Relaxed surfaces of Co3Ni4Pt (Pmmm)

Miller indices refer to the conventional cell with roughly a = 3.6 Å, b = 3.6 Å, c = 6.8 Å. A slab's termination, or an adsorbate's site, needn't be the most stable one. Unless it was free, the lattice is the bulk crystal's, which may come from another functional.

A (112) slab (18 Co, 24 Ni and 6 Pt atoms, net moment 55.7 μB), relaxed in r2SCAN:
48
Lattice="5.15 0 0 -0.0022 8.5708 0 0 0 24.6453" pbc="T T F"
Ni 1.289 0.481 7.207
Co 3.842 0.46 7.196
Pt 2.574 2.695 7.165
Ni 5.145 2.738 7.23
Ni 3.877 4.864 7.247
Ni 5.138 6.962 7.235
Co 1.251 4.877 7.271
Co 2.559 6.961 7.275
Co 0 5.483 9.228
Ni 2.56 5.471 9.223
Co 1.275 7.543 9.174
Ni 3.848 7.549 9.207
Ni 2.566 1.193 9.251
Pt 5.143 1.19 9.263
Ni 1.29 3.38 9.261
Co 3.851 3.431 9.276
Ni 1.29 6.008 11.242
Co 3.858 5.969 11.219
Ni 0.004 3.918 11.274
Co 2.572 3.912 11.287
Ni -0.001 8.211 11.299
Pt 2.573 8.215 11.3
Ni 3.859 1.845 11.351
Co 1.281 1.866 11.378
Co 1.297 4.445 13.268
Ni 3.869 4.466 13.294
Pt 0.003 6.667 13.345
Ni 2.577 6.671 13.346
Ni 1.288 0.303 13.403
Co 3.87 0.342 13.426
Co 0.006 2.399 13.359
Ni 2.575 2.392 13.371
Ni 0.018 0.84 15.422
Co 2.578 0.828 15.417
Ni 1.289 2.931 15.385
Co 3.877 2.88 15.369
Ni 0.012 5.117 15.394
Pt 2.585 5.12 15.382
Ni 3.878 7.333 15.438
Co 1.301 7.338 15.471
Co 1.328 1.434 17.375
Ni 3.851 1.447 17.398
Ni 2.583 3.573 17.415
Ni 1.289 5.829 17.438
Co 3.886 5.851 17.45
Co 0.017 7.921 17.371
Ni 2.588 7.919 17.41
Pt 0.004 3.616 17.48

A (001) slab (6 Co, 8 Ni and 2 Pt atoms, net moment 18.8 μB), relaxed in r2SCAN with the first 8 atoms held:
16
Lattice="3.6408 0 0 0 3.6424 0 0 0 26.1353" pbc="T T F"
Co 1.82 0 10.35
Ni 0 1.821 10.388
Ni 0 0 12.174
Pt 1.82 1.821 12.174
Co 1.82 0 13.998
Ni 0 1.821 13.961
Co 0 0 15.6
Ni 1.82 1.821 15.6
Co 1.82 0 7.117
Ni 0 1.821 7.157
Co 0 0 8.738
Ni 1.82 1.821 8.724
Co 1.82 0 17.231
Ni 0 1.821 17.263
Ni 0 0 18.909
Pt 1.82 1.821 19.017

A (111) slab (15 Co, 20 Ni and 5 Pt atoms, net moment 46.7 μB), relaxed in r2SCAN with the first 16 atoms held:
40
Lattice="5.15 0 0 2.5739 7.3189 0 0 0 25.6433" pbc="T T F"
Ni 2.576 2.3 10.726
Pt 5.151 2.3 10.726
Co 1.289 0.14 11.289
Ni 3.864 0.175 11.302
Co 2.576 5.507 11.931
Ni 5.151 5.507 11.931
Ni 3.864 3.52 12.559
Co 1.289 3.555 12.572
Pt 2.577 1.395 13.136
Ni 5.152 1.395 13.136
Ni 3.864 6.588 13.713
Co 6.439 6.553 13.699
Ni 2.577 4.601 14.341
Co 5.152 4.601 14.341
Ni 1.29 2.614 14.97
Co 3.865 2.649 14.983
Co 2.542 7.224 7.297
Ni 5.136 7.269 7.265
Ni 3.882 5.282 7.797
Co 6.402 5.313 7.802
Pt 2.568 3.19 8.283
Ni 5.14 3.236 8.334
Ni 1.272 1.1 8.897
Co 3.858 1.091 8.873
Ni 2.565 6.414 9.543
Co 5.148 6.428 9.534
Co 3.846 4.448 10.142
Ni 6.441 4.412 10.137
Ni 2.583 0.51 15.55
Pt 5.157 0.503 15.552
Co 3.874 5.652 16.111
Ni 6.433 5.693 16.111
Co 2.587 3.65 16.729
Ni 5.165 3.669 16.741
Co 1.318 1.737 17.391
Ni 3.868 1.719 17.374
Ni 2.584 6.862 17.922
Pt 5.158 6.909 17.964
Ni 3.823 4.818 18.368
Co 6.487 4.779 18.369

A (010) slab (9 Co, 12 Ni and 3 Pt atoms, net moment 28.2 μB), relaxed in r2SCAN with the first 8 atoms held:
24
Lattice="3.6408 0 0 0 6.851 0 0 0 23.326" pbc="T T F"
Co 0 0 10.752
Co 1.82 1.601 10.752
Ni 0 3.425 10.752
Co 1.82 5.25 10.752
Ni 1.82 0 12.574
Ni 0 1.639 12.574
Pt 1.82 3.425 12.574
Ni 0 5.212 12.574
Co 1.82 1.633 7.126
Co 1.82 5.218 7.126
Co 0 0 7.177
Ni 0 3.425 7.157
Ni 1.82 0 8.928
Ni 0 1.636 8.928
Pt 1.82 3.425 8.916
Ni 0 5.215 8.928
Co 0 0 14.37
Co 1.82 1.625 14.424
Ni 0 3.425 14.403
Co 1.82 5.226 14.424
Ni 1.82 0 16.108
Ni 0 1.622 16.098
Ni 0 5.229 16.098
Pt 1.82 3.425 16.209
